Relaxed point defects in SrCaSeS (R3m)

Each is one defect in a periodic cell, named by the atoms that it adds and removes. Nearby atoms may have rearranged, and its site needn't be the most stable one. Unless it was free, the lattice is the bulk crystal's, which may come from another functional.

S in place of one Ca atom (Ca11S13Se12Sr12, charge -3, atomic moments summing to 0.6 μB), relaxed in r2SCAN+rVV10:
48
Lattice="-8.4249 2.4321 -6.8918 -2.1062 -8.5123 -6.8918 -10.5312 1.216 6.8918" pbc="T T T"
Ca -10.531 -3.665 -10.219
S -10.561 -6.1 -8.616
S -6.403 -6.068 -8.636
S -8.456 -2.516 -8.635
S -12.577 -2.43 -8.635
Sr -16.959 -4.82 -7.069
Sr -10.485 -1.179 -6.902
Sr -12.633 -4.879 -6.816
Sr -8.503 -4.911 -6.804
Sr -4.334 -4.836 -6.825
Sr -6.353 -1.341 -6.824
Sr -14.606 -1.138 -6.797
Se -8.348 -7.365 -5.068
Se -14.803 -3.643 -5.064
Se -10.549 -3.55 -5.063
Se -4.153 -7.319 -5.028
Se -18.966 -3.656 -4.965
Se -12.575 0.035 -4.96
Se -8.412 0.062 -5.03
Se -6.368 -3.68 -4.948
Ca -14.759 -6.058 -3.375
Ca -6.336 -6.116 -3.316
Ca -12.659 -2.5 -3.332
Ca -16.876 -2.449 -3.327
Ca -8.458 -2.424 -3.319
Ca -4.211 -2.434 -3.326
Ca -14.816 1.232 -3.333
Ca -10.504 1.229 -3.323
Ca -6.33 1.222 -3.327
S -10.191 -5.907 -2.018
S -14.771 -1.232 -1.76
S -10.537 -1.212 -1.757
S -2.096 -1.212 -1.793
S -12.634 2.42 -1.756
S -13.075 -4.691 -1.714
S -7.98 -4.602 -1.689
S -6.283 -1.166 -1.744
S -16.923 1.959 -1.713
Sr -12.433 -7.181 -0.284
Sr -10.544 -3.779 -0.188
Sr -12.664 -0.02 -0.019
Sr -4.155 0.02 -0.01
Sr -8.435 0.006 0.074
Se -8.451 -2.491 1.826
Se -10.611 1.167 1.834
Se -12.654 -2.47 1.852
Se -14.781 1.215 1.854
Ca -10.52 -1.247 3.515

Se in place of one Sr atom (Ca12S12Se13Sr11, charge +2), loosely relaxed in r2SCAN+rVV10:
48
Lattice="-8.4249 2.4321 -6.8918 -2.1062 -8.5123 -6.8918 -10.5312 1.216 6.8918" pbc="T T T"
Se -10.542 -6.081 -13.631
Ca -10.527 -3.632 -10.184
S -10.543 -6.084 -8.652
S -6.333 -6.053 -8.657
S -12.654 -2.451 -8.669
S -8.411 -2.459 -8.654
Sr -16.839 -4.891 -6.874
Sr -12.635 -4.864 -6.865
Sr -8.442 -4.875 -6.886
Sr -14.743 -1.215 -6.858
Sr -10.543 -1.224 -6.924
Se -3.951 -7.457 -5.238
Se -19.223 -3.804 -5.226
Se -8.434 0.303 -5.234
Se -8.399 -7.304 -4.979
Se -6.336 -3.659 -5.007
Se -14.76 -3.648 -4.967
Se -10.525 -3.621 -4.975
Se -12.619 0.014 -5.018
Ca -14.716 -6.091 -3.289
Ca -10.56 -6.101 -3.274
Ca -6.406 -6.04 -3.256
Ca -8.431 -2.522 -3.257
Ca -4.261 -2.461 -3.344
Ca -12.626 -2.386 -3.341
Ca -14.703 1.208 -3.336
Ca -10.542 1.207 -3.291
Ca -6.305 1.21 -3.291
Ca -16.773 -2.385 -3.249
S -10.509 -1.222 -1.77
S -6.341 -1.223 -1.777
S -12.627 2.455 -1.771
S -8.436 -4.869 -1.703
S -14.712 -1.198 -1.732
S -12.633 -5.068 -1.569
S -1.912 -1.102 -1.564
S -17.009 2.529 -1.58
Sr -14.732 -3.638 -0.007
Sr -10.55 -3.627 0.021
Sr -16.837 0.006 -0.007
Sr -12.613 0.015 0.031
Sr -8.422 0.003 0.023
Sr -4.228 -0.004 -0.034
Se -12.65 -2.42 1.92
Se -8.434 -2.445 1.923
Se -14.74 1.198 1.921
Se -10.516 1.222 1.897
Ca -10.527 -1.188 3.608

Se in place of one Sr atom (Ca12S12Se13Sr11, charge -2), loosely relaxed in r2SCAN+rVV10:
48
Lattice="-8.4249 2.4321 -6.8918 -2.1062 -8.5123 -6.8918 -10.5312 1.216 6.8918" pbc="T T T"
Ca -10.516 -3.699 -10.208
S -10.535 -6.112 -8.559
S -6.325 -6.068 -8.588
S -12.645 -2.467 -8.572
S -8.411 -2.433 -8.582
Sr -8.434 -4.875 -6.872
Sr -14.758 -1.238 -6.855
Sr -10.479 -1.167 -6.864
Sr -16.944 -4.895 -6.816
Sr -12.65 -4.884 -6.835
Sr -4.307 -4.8 -6.782
Sr -6.38 -1.108 -6.831
Se -8.345 -7.347 -5.057
Se -14.747 -3.673 -4.976
Se -10.525 -3.659 -5.005
Se -12.632 0.029 -5.019
Se -6.392 -3.641 -4.947
Se -8.443 -0.038 -4.899
Se -4.277 -7.323 -4.792
Se -18.867 -3.669 -4.835
Ca -10.405 -6.224 -3.358
Ca -12.648 -2.316 -3.369
Ca -4.252 -2.478 -3.292
Ca -16.836 -2.442 -3.277
Ca -8.468 -2.432 -3.259
Ca -14.743 1.192 -3.309
Ca -10.508 1.186 -3.273
Ca -6.342 1.203 -3.298
Ca -6.335 -6.101 -3.247
Ca -14.665 -6.148 -3.149
S -12.381 -4.76 -2.194
S -2.215 -1.391 -1.851
S -16.746 2.365 -1.812
S -8.432 -4.906 -1.695
S -10.568 -1.252 -1.671
S -14.741 -1.213 -1.695
S -6.304 -1.236 -1.678
S -12.655 2.403 -1.673
Se -13.19 -5.898 -0.329
Sr -8.415 -0.061 0.034
Sr -4.004 0.017 -0.012
Sr -10.676 -3.845 0.053
Sr -12.647 -0.012 0.069
Se -8.459 -2.481 1.881
Se -12.647 -2.447 1.917
Se -14.739 1.198 1.945
Se -10.514 1.17 1.899
Ca -10.526 -1.205 3.646

Se in place of one Sr atom (Ca12S12Se13Sr11, charge -4), relaxed in r2SCAN+rVV10:
48
Lattice="-8.4249 2.4321 -6.8918 -2.1062 -8.5123 -6.8918 -10.5312 1.216 6.8918" pbc="T T T"
Ca -10.539 -3.663 -10.178
S -10.51 -6.091 -8.551
S -6.337 -6.071 -8.626
S -8.394 -2.418 -8.593
S -12.687 -2.43 -8.504
Se -2.991 -7.982 -7.315
Sr -8.4 -4.889 -6.891
Sr -10.455 -1.083 -6.888
Sr -16.96 -4.885 -6.792
Sr -12.652 -4.853 -6.844
Sr -14.735 -1.185 -6.832
Sr -6.338 -1.153 -6.848
Se -6.375 -3.719 -5.063
Se -10.484 -3.607 -5.092
Se -8.399 -7.296 -5.002
Se -14.747 -3.643 -4.994
Se -12.606 0.119 -5.031
Se -18.896 -3.624 -4.854
Se -8.397 -0.054 -4.882
Se -4.393 -7.182 -4.508
Ca -4.39 -2.575 -3.412
Ca -12.612 -2.221 -3.422
Ca -16.812 -2.446 -3.264
Ca -8.447 -2.429 -3.293
Ca -14.724 1.23 -3.288
Ca -6.314 1.213 -3.311
Ca -10.476 1.26 -3.28
Ca -10.578 -6.087 -3.238
Ca -6.444 -6.049 -3.172
Ca -14.53 -6.19 -3.013
S -12.377 -4.391 -2.098
S -2.396 -1.645 -2.095
S -16.717 2.365 -1.798
S -8.456 -4.846 -1.652
S -14.734 -1.214 -1.705
S -6.318 -1.231 -1.698
S -10.501 -1.146 -1.678
S -12.692 2.398 -1.604
Sr -14.54 -3.987 -0.004
Sr -10.613 -3.759 0.043
Sr -8.374 -0.016 0.049
Sr -3.811 0.032 -0.02
Sr -12.656 -0.041 0.069
Se -12.635 -2.497 1.863
Se -8.438 -2.437 1.907
Se -14.738 1.199 1.929
Se -10.51 1.2 1.899
Ca -10.544 -1.16 3.681

Se in place of one Sr atom (Ca12S12Se13Sr11, charge +1, atomic moments summing to 0.7 μB), loosely relaxed in r2SCAN+rVV10:
48
Lattice="-8.4249 2.4321 -6.8918 -2.1062 -8.5123 -6.8918 -10.5312 1.216 6.8918" pbc="T T T"
Ca -10.601 -3.614 -10.167
S -10.528 -6.083 -8.653
S -6.33 -6.05 -8.653
S -8.41 -2.467 -8.664
S -12.667 -2.414 -8.627
Sr -16.864 -4.91 -6.92
Sr -12.629 -4.852 -6.866
Sr -8.432 -4.868 -6.875
Sr -4.182 -4.893 -6.868
Sr -14.744 -1.215 -6.861
Sr -10.548 -1.216 -6.941
Se -8.335 2.355 -6.548
Se -19.251 -3.805 -5.193
Se -8.432 0.293 -5.187
Se -8.413 -7.298 -5.019
Se -14.788 -3.667 -4.996
Se -10.505 -3.611 -4.996
Se -6.338 -3.593 -5.012
Se -12.606 -0.014 -5.018
Se -4.268 -7.264 -4.946
Ca -14.709 1.198 -3.35
Ca -14.707 -6.104 -3.27
Ca -10.546 -6.12 -3.285
Ca -6.371 -6.055 -3.295
Ca -12.626 -2.455 -3.317
Ca -8.427 -2.52 -3.253
Ca -16.756 -2.389 -3.251
Ca -4.207 -2.419 -3.317
Ca -10.593 1.262 -3.281
Ca -6.282 1.2 -3.25
S -10.502 -1.192 -1.781
S -6.338 -1.212 -1.765
S -16.746 2.369 -1.827
S -12.627 -4.925 -1.689
S -8.438 -4.873 -1.705
S -14.701 -1.238 -1.729
S -2.024 -1.187 -1.661
S -12.631 2.443 -1.722
Sr -16.805 0.027 -0.052
Sr -10.572 -3.624 -0.03
Sr -12.631 0.005 0.03
Sr -8.417 0 0.026
Sr -4.178 -0.003 0.001
Se -8.458 -2.489 1.876
Se -12.629 -2.428 1.913
Se -14.755 1.228 1.913
Se -10.523 1.223 1.879
Ca -10.506 -1.184 3.606

Se in place of one Sr atom (Ca12S12Se13Sr11, charge -1, atomic moments summing to 0.6 μB), relaxed in r2SCAN+rVV10:
48
Lattice="-8.4249 2.4321 -6.8918 -2.1062 -8.5123 -6.8918 -10.5312 1.216 6.8918" pbc="T T T"
Ca -10.475 -3.67 -10.179
S -10.532 -6.095 -8.568
S -6.347 -6.063 -8.609
S -12.628 -2.464 -8.596
S -8.41 -2.429 -8.587
Sr -8.435 -4.861 -6.862
Sr -4.276 -4.829 -6.851
Sr -14.729 -1.234 -6.854
Sr -10.476 -1.176 -6.852
Sr -16.932 -4.881 -6.834
Sr -12.646 -4.876 -6.84
Sr -6.373 -1.117 -6.848
Se -8.354 -7.317 -5.033
Se -14.738 -3.675 -4.962
Se -10.543 -3.668 -4.957
Se -6.349 -3.656 -4.986
Se -12.617 0.024 -5.002
Se -18.905 -3.641 -4.901
Se -8.439 -0.034 -4.92
Se -4.218 -7.331 -4.846
Ca -10.44 -6.189 -3.315
Ca -6.34 -6.073 -3.256
Ca -4.251 -2.482 -3.316
Ca -16.847 -2.437 -3.29
Ca -8.436 -2.425 -3.281
Ca -12.653 -2.346 -3.34
Ca -14.727 1.214 -3.3
Ca -10.485 1.154 -3.265
Ca -6.36 1.223 -3.327
Ca -14.756 -6.14 -3.224
S -12.48 -4.801 -1.908
S -2.203 -1.371 -1.844
S -16.752 2.385 -1.803
S -8.413 -4.884 -1.705
S -10.55 -1.258 -1.673
S -14.736 -1.214 -1.702
S -6.304 -1.231 -1.69
S -12.623 2.42 -1.704
Se -13.401 -6.255 -0.302
Sr -8.407 -0.028 0.04
Sr -4.089 0.009 -0.031
Sr -10.528 -3.736 0.092
Sr -12.638 -0.007 0.057
Se -12.643 -2.472 1.889
Se -8.416 -2.447 1.899
Se -14.744 1.201 1.924
Se -10.522 1.2 1.924
Ca -10.507 -1.197 3.644

Se in place of one Sr atom (Ca12S12Se13Sr11, charge -3, atomic moments summing to 0.7 μB), relaxed in r2SCAN+rVV10:
48
Lattice="-8.4249 2.4321 -6.8918 -2.1062 -8.5123 -6.8918 -10.5312 1.216 6.8918" pbc="T T T"
Ca -10.535 -3.669 -10.18
S -10.514 -6.08 -8.555
S -6.345 -6.065 -8.627
S -8.408 -2.428 -8.58
S -12.685 -2.467 -8.533
Sr -8.406 -4.888 -6.861
Sr -16.951 -4.873 -6.808
Sr -12.651 -4.87 -6.835
Sr -14.734 -1.188 -6.838
Sr -10.485 -1.202 -6.842
Sr -6.344 -1.166 -6.844
Se -8.399 -7.299 -4.991
Se -10.509 -3.663 -5.015
Se -6.346 -3.711 -5.04
Se -14.745 -3.638 -4.981
Se -12.603 0.09 -5.02
Se -18.922 -3.614 -4.888
Se -8.424 -0.04 -4.919
Se -4.326 -7.232 -4.672
Ca -4.35 -2.554 -3.373
Ca -12.617 -2.252 -3.377
Ca -16.84 -2.429 -3.266
Ca -8.437 -2.424 -3.288
Ca -14.709 1.223 -3.286
Ca -10.478 1.249 -3.278
Ca -6.347 1.226 -3.323
Ca -14.683 -6.123 -3.208
Ca -10.612 -6.117 -3.173
Ca -6.387 -6.085 -3.213
S -12.384 -4.388 -1.923
S -2.399 -1.618 -1.91
S -16.691 2.344 -1.782
S -8.431 -4.856 -1.666
S -14.74 -1.232 -1.693
S -6.315 -1.215 -1.693
S -10.492 -1.143 -1.675
S -12.663 2.402 -1.627
Se -13.387 -6.762 -0.825
Sr -14.581 -3.92 -0.006
Sr -3.895 0.042 -0.019
Sr -10.523 -3.674 0.094
Sr -12.653 -0.042 0.059
Sr -8.378 -0.001 0.06
Se -12.636 -2.471 1.904
Se -8.417 -2.412 1.938
Se -14.745 1.198 1.931
Se -10.529 1.201 1.91
Ca -10.553 -1.123 3.737

Se in place of one Ca atom (Ca11S12Se13Sr12, charge +2), loosely relaxed in r2SCAN+rVV10:
48
Lattice="-8.4249 2.4321 -6.8918 -2.1062 -8.5123 -6.8918 -10.5312 1.216 6.8918" pbc="T T T"
Sr -10.528 -6.08 -13.761
Ca -10.531 -3.653 -10.213
S -10.529 -6.082 -8.609
S -6.313 -6.094 -8.602
S -12.633 -2.429 -8.603
S -8.43 -2.423 -8.601
Sr -16.851 -4.858 -6.873
Sr -12.662 -4.857 -6.917
Sr -8.399 -4.853 -6.918
Sr -4.209 -4.868 -6.859
Sr -14.754 -1.223 -6.864
Sr -10.533 -1.195 -6.899
Sr -6.317 -1.217 -6.857
Se -4.25 -7.297 -5.006
Se -18.961 -3.653 -4.994
Se -14.734 -3.652 -4.998
Se -6.322 -3.654 -5.001
Se -12.643 -0.005 -5.007
Se -8.44 -0.036 -5.007
Se -8.63 -7.174 -4.821
Se -10.523 -3.888 -4.824
Se -10.532 -6.091 -3.42
Ca -14.77 -6.06 -3.286
Ca -6.288 -6.06 -3.283
Ca -16.855 -2.438 -3.319
Ca -12.668 -2.425 -3.288
Ca -8.389 -2.421 -3.284
Ca -4.207 -2.432 -3.323
Ca -14.75 1.178 -3.29
Ca -10.528 1.215 -3.313
Ca -6.321 1.215 -3.322
S -12.539 -4.928 -1.82
S -8.528 -4.927 -1.833
S -16.853 2.559 -1.829
S -14.744 -1.218 -1.712
S -10.539 -1.215 -1.732
S -6.311 -1.217 -1.712
S -2.11 -1.219 -1.726
S -12.639 2.42 -1.732
Sr -10.525 -3.657 0.017
Sr -12.648 -0.009 -0.016
Sr -8.429 -0.03 -0.027
Sr -4.194 -0.017 -0.009
Se -12.618 -2.406 1.882
Se -8.423 -2.426 1.894
Se -14.706 1.217 1.883
Se -10.322 1.333 2.072
Ca -10.53 -1.253 3.604

Se in place of one Ca atom (Ca11S12Se13Sr12, charge -2), relaxed in r2SCAN+rVV10:
48
Lattice="-8.4249 2.4321 -6.8918 -2.1062 -8.5123 -6.8918 -10.5312 1.216 6.8918" pbc="T T T"
Ca -10.559 -3.663 -10.217
S -6.367 -6.056 -8.665
S -10.557 -6.086 -8.634
S -8.46 -2.452 -8.649
S -12.644 -2.439 -8.638
Sr -4.313 -4.832 -6.874
Sr -10.525 -1.183 -6.899
Sr -12.597 -4.872 -6.815
Sr -8.491 -4.878 -6.841
Sr -6.358 -1.284 -6.847
Sr -14.677 -1.146 -6.839
Sr -16.768 -4.911 -6.747
Se -8.33 -7.359 -5.183
Se -4.2 -7.293 -5.024
Se -18.958 -3.65 -4.967
Se -6.366 -3.659 -4.978
Se -14.729 -3.597 -4.997
Se -10.534 -3.556 -5.041
Se -12.624 0.045 -4.979
Se -8.429 0.087 -5.043
Ca -8.469 -2.356 -3.373
Ca -14.699 -6.061 -3.332
Ca -6.43 -6.126 -3.318
Ca -4.232 -2.467 -3.32
Ca -16.871 -2.403 -3.316
Ca -12.621 -2.447 -3.32
Ca -10.536 1.247 -3.326
Ca -6.336 1.222 -3.308
Ca -14.804 1.334 -3.34
Se -9.816 -6.498 -2.112
S -14.79 -1.17 -1.763
S -10.542 -1.204 -1.76
S -6.315 -1.194 -1.765
S -2.1 -1.215 -1.794
S -17.019 2.125 -1.752
S -12.902 -4.714 -1.696
S -8.213 -4.587 -1.734
S -12.625 2.427 -1.72
Sr -12.535 -7.197 -0.153
Sr -10.55 -3.787 -0.159
Sr -4.157 0.005 -0.053
Sr -12.655 -0.037 -0.018
Sr -8.448 0.012 0.05
Se -12.67 -2.488 1.842
Se -8.466 -2.463 1.834
Se -10.612 1.18 1.832
Se -14.769 1.165 1.91
Ca -10.597 -1.239 3.466

Se in place of one Ca atom (Ca11S12Se13Sr12, charge -4), relaxed in r2SCAN+rVV10:
48
Lattice="-8.4249 2.4321 -6.8918 -2.1062 -8.5123 -6.8918 -10.5312 1.216 6.8918" pbc="T T T"
Ca -10.512 -3.655 -10.223
S -10.557 -6.097 -8.618
S -6.415 -6.056 -8.626
S -8.447 -2.533 -8.629
S -12.531 -2.42 -8.635
Sr -17.005 -4.764 -7.151
Sr -10.462 -1.17 -6.906
Sr -12.634 -4.869 -6.826
Sr -8.513 -4.912 -6.802
Sr -4.356 -4.81 -6.776
Sr -6.343 -1.378 -6.77
Sr -14.541 -1.102 -6.751
Se -8.333 -7.375 -5.094
Se -14.801 -3.64 -5.075
Se -10.557 -3.532 -5.088
Se -4.158 -7.305 -5.005
Se -18.959 -3.653 -4.964
Se -8.405 0.05 -5.006
Se -6.382 -3.693 -4.92
Se -12.53 0.057 -4.935
Ca -14.741 -6.042 -3.375
Ca -6.361 -6.097 -3.282
Ca -12.661 -2.512 -3.315
Ca -8.453 -2.465 -3.289
Ca -16.862 -2.443 -3.323
Ca -4.209 -2.431 -3.314
Ca -14.825 1.237 -3.32
Ca -10.487 1.239 -3.313
Ca -6.314 1.232 -3.333
Se -10.482 -6.058 -2.154
S -14.769 -1.228 -1.753
S -10.53 -1.212 -1.76
S -2.099 -1.213 -1.805
S -12.632 2.423 -1.755
S -13.194 -4.609 -1.685
S -6.256 -1.132 -1.743
S -16.908 1.815 -1.684
S -7.842 -4.527 -1.647
Sr -12.456 -7.194 -0.311
Sr -10.524 -3.836 -0.26
Sr -12.674 -0.029 -0.033
Sr -4.135 0.029 -0.012
Sr -8.428 0.002 0.065
Se -8.445 -2.49 1.816
Se -10.626 1.159 1.784
Se -12.645 -2.463 1.858
Se -14.768 1.224 1.855
Ca -10.497 -1.237 3.515

Se in place of one Ca atom (Ca11S12Se13Sr12, charge -3, atomic moments summing to 0.6 μB), relaxed in r2SCAN+rVV10:
48
Lattice="-8.4249 2.4321 -6.8918 -2.1062 -8.5123 -6.8918 -10.5312 1.216 6.8918" pbc="T T T"
Ca -10.528 -3.663 -10.216
S -10.563 -6.101 -8.624
S -6.404 -6.067 -8.636
S -8.453 -2.516 -8.636
S -12.574 -2.432 -8.641
Sr -16.967 -4.813 -7.065
Sr -10.492 -1.173 -6.911
Sr -12.625 -4.874 -6.821
Sr -8.512 -4.917 -6.812
Sr -4.341 -4.825 -6.816
Sr -6.346 -1.352 -6.815
Sr -14.572 -1.119 -6.771
Se -8.332 -7.377 -5.092
Se -14.799 -3.646 -5.061
Se -10.553 -3.531 -5.091
Se -4.159 -7.315 -5.021
Se -18.963 -3.655 -4.974
Se -8.413 0.051 -5.022
Se -6.38 -3.686 -4.94
Se -12.563 0.041 -4.94
Ca -14.758 -6.06 -3.372
Ca -6.352 -6.117 -3.307
Ca -12.649 -2.514 -3.323
Ca -16.872 -2.448 -3.321
Ca -8.47 -2.447 -3.308
Ca -4.218 -2.438 -3.318
Ca -14.819 1.245 -3.323
Ca -10.503 1.229 -3.316
Ca -6.328 1.221 -3.326
Se -10.207 -5.895 -2.211
S -14.768 -1.232 -1.763
S -6.284 -1.165 -1.75
S -2.095 -1.212 -1.796
S -13.095 -4.7 -1.692
S -10.535 -1.219 -1.745
S -16.935 1.95 -1.692
S -12.639 2.426 -1.745
S -7.933 -4.583 -1.645
Sr -12.455 -7.194 -0.261
Sr -10.543 -3.779 -0.172
Sr -12.673 -0.023 -0.022
Sr -4.154 0.01 -0.019
Sr -8.424 0.011 0.07
Se -8.448 -2.485 1.832
Se -10.617 1.164 1.821
Se -12.652 -2.467 1.856
Se -14.778 1.216 1.857
Ca -10.519 -1.243 3.519

Sr in place of one S atom (Ca12S11Se12Sr13, charge +2), loosely relaxed in r2SCAN+rVV10:
48
Lattice="-8.4249 2.4321 -6.8918 -2.1062 -8.5123 -6.8918 -10.5312 1.216 6.8918" pbc="T T T"
Ca -10.496 -3.05 -10.212
Sr -10.556 -6.095 -9.928
S -6.259 -6.093 -8.554
S -12.634 -2.403 -8.594
S -8.411 -2.37 -8.555
Sr -16.872 -4.856 -6.863
Sr -12.661 -4.822 -6.78
Sr -8.396 -4.844 -6.76
Sr -4.191 -4.837 -6.841
Sr -10.536 -1.21 -6.812
Sr -6.288 -1.207 -6.843
Se -12.833 -0.108 -5.079
Se -14.807 -3.671 -4.964
Se -8.401 -7.306 -4.947
Se -4.155 -7.321 -4.852
Se -10.531 -3.617 -4.946
Se -6.289 -3.627 -4.947
Se -8.42 0.064 -4.855
Se -19.015 -3.677 -4.834
Ca -11.066 0.915 -3.371
Ca -14.652 -6.086 -3.278
Ca -10.522 -6.072 -3.301
Ca -6.337 -6.067 -3.266
Ca -12.7 -2.513 -3.282
Ca -8.426 -2.448 -3.267
Ca -4.203 -2.424 -3.266
Ca -5.782 0.955 -3.321
Ca -14.85 1.208 -3.28
Ca -16.836 -2.419 -3.234
S -12.635 -4.872 -1.68
S -8.466 -4.883 -1.713
S -10.525 -1.252 -1.739
S -14.736 -1.209 -1.7
S -6.295 -1.218 -1.703
S -2.114 -1.216 -1.686
S -16.86 2.445 -1.679
S -12.674 2.462 -1.738
Sr -12.55 0.052 -0.054
Sr -10.54 -3.665 0.028
Sr -6.414 -3.7 -0.013
Sr -8.405 -0.037 0.115
Sr -4.21 0 0.082
Se -12.61 -2.251 1.813
Se -14.574 1.153 1.812
Se -8.479 -2.47 1.927
Se -10.5 1.237 1.917
Ca -10.495 -1.13 3.615
Sr -10.535 1.218 6.883

Sr in place of one S atom (Ca12S11Se12Sr13, charge +4), loosely relaxed in r2SCAN+rVV10:
48
Lattice="-8.4249 2.4321 -6.8918 -2.1062 -8.5123 -6.8918 -10.5312 1.216 6.8918" pbc="T T T"
Ca -10.493 -3.008 -10.305
Sr -10.565 -6.098 -9.849
S -12.585 -2.471 -8.594
S -6.363 -6.096 -8.529
S -8.464 -2.456 -8.53
Sr -16.88 -4.863 -6.884
Sr -10.538 -1.2 -6.822
Sr -12.819 -4.729 -6.667
Sr -8.248 -4.757 -6.626
Se -12.877 -0.135 -5.12
Se -8.423 -7.299 -4.998
Se -10.536 -3.639 -4.998
Se -14.876 -3.645 -4.923
Se -6.228 -3.592 -4.894
Se -4.101 -7.346 -4.79
Se -19.078 -3.717 -4.75
Se -8.415 0.127 -4.791
Ca -11.092 0.897 -3.481
Ca -5.747 0.933 -3.414
Ca -14.655 -6.095 -3.287
Ca -10.523 -6.072 -3.309
Ca -6.323 -6.067 -3.266
Ca -12.719 -2.501 -3.282
Ca -8.42 -2.433 -3.267
Ca -4.159 -2.397 -3.262
Ca -14.847 1.186 -3.282
Ca -16.874 -2.442 -3.187
S -10.459 -1.165 -1.754
S -12.563 2.475 -1.754
S -12.644 -4.868 -1.694
S -8.475 -4.887 -1.733
S -14.744 -1.212 -1.704
S -2.099 -1.207 -1.692
S -6.33 -1.146 -1.703
S -16.86 2.433 -1.694
Sr -12.544 0.058 -0.1
Sr -12.636 -7.292 -0.024
Sr -10.549 -3.668 0.009
Sr -6.435 -3.71 -0.044
Sr -14.715 -3.617 0.039
Sr -16.813 0.015 0.04
Sr -4.207 -0.008 0.071
Sr -8.4 -0.222 0.227
Se -12.6 -2.21 1.773
Se -14.535 1.142 1.773
Se -10.461 1.26 1.839
Se -8.492 -2.543 1.971
Ca -10.504 -1.126 3.606

Sr in place of one S atom (Ca12S11Se12Sr13, charge +3, atomic moments summing to 0.2 μB), loosely relaxed in r2SCAN+rVV10:
48
Lattice="-8.4249 2.4321 -6.8918 -2.1062 -8.5123 -6.8918 -10.5312 1.216 6.8918" pbc="T T T"
Ca -10.493 -3.025 -10.25
Sr -10.563 -6.094 -9.918
S -12.607 -2.436 -8.59
S -6.31 -6.093 -8.545
S -8.435 -2.412 -8.546
Sr -16.865 -4.861 -6.873
Sr -4.193 -4.836 -6.85
Sr -10.535 -1.204 -6.813
Sr -6.288 -1.208 -6.849
Sr -12.697 -4.803 -6.738
Sr -8.368 -4.828 -6.72
Se -12.858 -0.123 -5.097
Se -8.404 -7.306 -4.955
Se -14.821 -3.667 -4.957
Se -10.532 -3.62 -4.955
Se -6.28 -3.622 -4.935
Se -4.132 -7.331 -4.822
Se -19.043 -3.695 -4.788
Se -8.418 0.092 -4.822
Ca -11.084 0.901 -3.425
Ca -5.764 0.944 -3.359
Ca -14.652 -6.086 -3.277
Ca -10.526 -6.074 -3.3
Ca -6.331 -6.065 -3.262
Ca -12.71 -2.511 -3.28
Ca -8.422 -2.443 -3.262
Ca -4.194 -2.418 -3.266
Ca -14.853 1.198 -3.279
Ca -16.839 -2.422 -3.222
S -12.636 -4.866 -1.679
S -8.475 -4.888 -1.721
S -14.736 -1.208 -1.7
S -10.494 -1.202 -1.743
S -6.31 -1.182 -1.699
S -2.112 -1.215 -1.689
S -16.855 2.44 -1.678
S -12.612 2.463 -1.745
Sr -12.549 0.056 -0.068
Sr -10.539 -3.658 0.019
Sr -6.43 -3.708 -0.029
Sr -4.207 -0.004 0.079
Sr -8.404 -0.078 0.154
Se -12.609 -2.233 1.798
Se -14.56 1.147 1.799
Se -8.483 -2.484 1.936
Se -10.491 1.242 1.897
Ca -10.494 -1.127 3.615
Sr -10.533 1.219 6.863

Sr in place of one S atom (Ca12S11Se12Sr13, charge +1, atomic moments summing to 0.3 μB), loosely relaxed in r2SCAN+rVV10:
48
Lattice="-8.4249 2.4321 -6.8918 -2.1062 -8.5123 -6.8918 -10.5312 1.216 6.8918" pbc="T T T"
Ca -10.545 -3.059 -10.157
Sr -10.468 -6.031 -9.918
S -6.233 -6.087 -8.572
S -12.694 -2.333 -8.585
S -8.386 -2.344 -8.576
Sr -12.646 -4.817 -6.852
Sr -14.837 -1.268 -6.872
Sr -16.864 -4.859 -6.848
Sr -8.421 -4.856 -6.826
Sr -4.206 -4.846 -6.828
Sr -10.536 -1.218 -6.821
Sr -6.303 -1.211 -6.828
Se -12.801 -0.093 -5.053
Se -8.415 -7.299 -4.951
Se -14.784 -3.674 -4.969
Se -6.314 -3.64 -4.97
Se -18.99 -3.664 -4.863
Se -10.531 -3.629 -4.947
Se -4.159 -7.321 -4.846
Se -8.424 0.065 -4.846
Ca -14.662 -6.086 -3.294
Ca -10.522 -6.071 -3.298
Ca -6.342 -6.059 -3.266
Ca -12.69 -2.507 -3.287
Ca -8.421 -2.451 -3.263
Ca -4.214 -2.431 -3.279
Ca -11.014 0.933 -3.308
Ca -5.823 0.909 -3.261
Ca -14.836 1.214 -3.288
Ca -16.828 -2.414 -3.25
S -12.64 -4.876 -1.677
S -8.468 -4.886 -1.7
S -10.555 -1.299 -1.731
S -6.262 -1.311 -1.689
S -14.738 -1.208 -1.694
S -2.11 -1.213 -1.697
S -16.861 2.444 -1.678
S -12.715 2.46 -1.735
Sr -10.538 -3.662 0.045
Sr -8.395 -0.026 0.037
Sr -0.011 -0.004 -0.002
Sr -12.548 0.056 -0.039
Sr -4.218 0.001 0.075
Se -12.623 -2.26 1.822
Se -14.592 1.15 1.823
Se -8.469 -2.448 1.922
Se -10.488 1.245 1.911
Ca -10.498 -1.134 3.598
